Relaxed crystal structures

Zr2GeO6 (P-1), relaxed in PBE:
{"group": "P-1", "cell": {"a": 5.164, "b": 5.977, "c": 7.816, "alpha": 112.04, "beta": 84.47, "gamma": 72.08}, "sites": [["Ge", "2i", 0.8138, 0.7796, 0.0704], ["Zr", "2i", 0.1203, 0.1406, 0.3695], ["Zr", "2i", 0.4894, 0.5066, 0.7297], ["O", "2i", 0.8409, 0.0975, 0.197], ["O", "2i", 0.6987, 0.7656, 0.8579], ["O", "2i", 0.1927, 0.5799, -0.0197], ["O", "2i", 0.531, 0.8532, 0.2674], ["O", "2i", 0.2749, 0.4399, 0.5158], ["O", "2i", 0.887, 0.2197, 0.6284]]}

GeTa2O6 (Cc), relaxed in PBE:
{"group": "Cc", "cell": {"a": 17.099, "b": 4.903, "c": 5.617, "beta": 90.71}, "sites": [["Ge", "4a", 0.504, 0.6888, 0.285], ["Ta", "4a", 0.3305, 0.2537, 0.3263], ["Ta", "4a", 0.6685, 0.2519, 0.158], ["O", "4a", 0.4271, 0.4212, 0.3731], ["O", "4a", 0.5668, 0.4198, 0.0884], ["O", "4a", 0.3542, 0.0385, 0.059], ["O", "4a", 0.6392, 0.0356, 0.4144], ["O", "4a", 0.2148, 0.0579, 0.3401], ["O", "4a", 0.7779, 0.0601, 0.133]]}

GeTa2O7 (Cc), relaxed in PBE:
{"group": "Cc", "cell": {"a": 18.787, "b": 5.024, "c": 5.529, "beta": 98.83}, "sites": [["Ge", "4a", 0.5, 0.1804, 0.683], ["Ta", "4a", 0.3252, 0.2539, 0.711], ["Ta", "4a", 0.6785, 0.2535, 0.7841], ["O", "4a", 0.4219, 0.3712, 0.7048], ["O", "4a", 0.5805, 0.3634, 0.7756], ["O", "4a", 0.3437, 0.0522, 0.9936], ["O", "4a", 0.6611, 0.051, 0.5021], ["O", "4a", 0.2196, 0.0708, 0.632], ["O", "4a", 0.7842, 0.0707, 0.8602], ["O", "4a", 0.4988, 0.103, 0.3711]]}

GeTa2O7 (F222), relaxed in PBE:
{"group": "F222", "cell": {"a": 11.977, "b": 13.016, "c": 3.916}, "sites": [["Ge", "4c", 0.25, 0.25, 0.25], ["Ta", "8f", 0, 0.1464, 0], ["O", "4a", 0, 0, 0], ["O", "8f", 0, 0.3212, 0], ["O", "16k", 0.1602, 0.1678, 1.0147]]}

LaGeTaO6 (P312), relaxed in PBE:
{"group": "P312", "cell": {"a": 5.198, "c": 5.219}, "sites": [["La", "1a", 0, 0, 0], ["Ta", "1d", "1/3", "2/3", 0.5], ["Ge", "1f", "2/3", "1/3", 0.5], ["O", "6l", 0.3804, 0.0103, 0.2911]]}

YGeTaO6 (P312), relaxed in PBE:
{"group": "P312", "cell": {"a": 5.141, "c": 4.91}, "sites": [["Y", "1a", 0, 0, 0], ["Ta", "1d", "1/3", "2/3", 0.5], ["Ge", "1f", "2/3", "1/3", 0.5], ["O", "6l", 0.3683, 0.0106, 0.2809]]}

Hf2GeO6 (P21/c), relaxed in PBE:
{"group": "P2_1/c", "cell": {"a": 7.617, "b": 5.026, "c": 5.355, "beta": 97.64}, "sites": [["Ge", "2a", 0, 0, 0], ["Hf", "4e", 0.3416, 0.0204, 0.7344], ["O", "4e", 0.2155, 0.1658, 0.0471], ["O", "4e", 0.1037, 0.8097, 0.7385], ["O", "4e", 0.47, 0.7528, 0.5223]]}
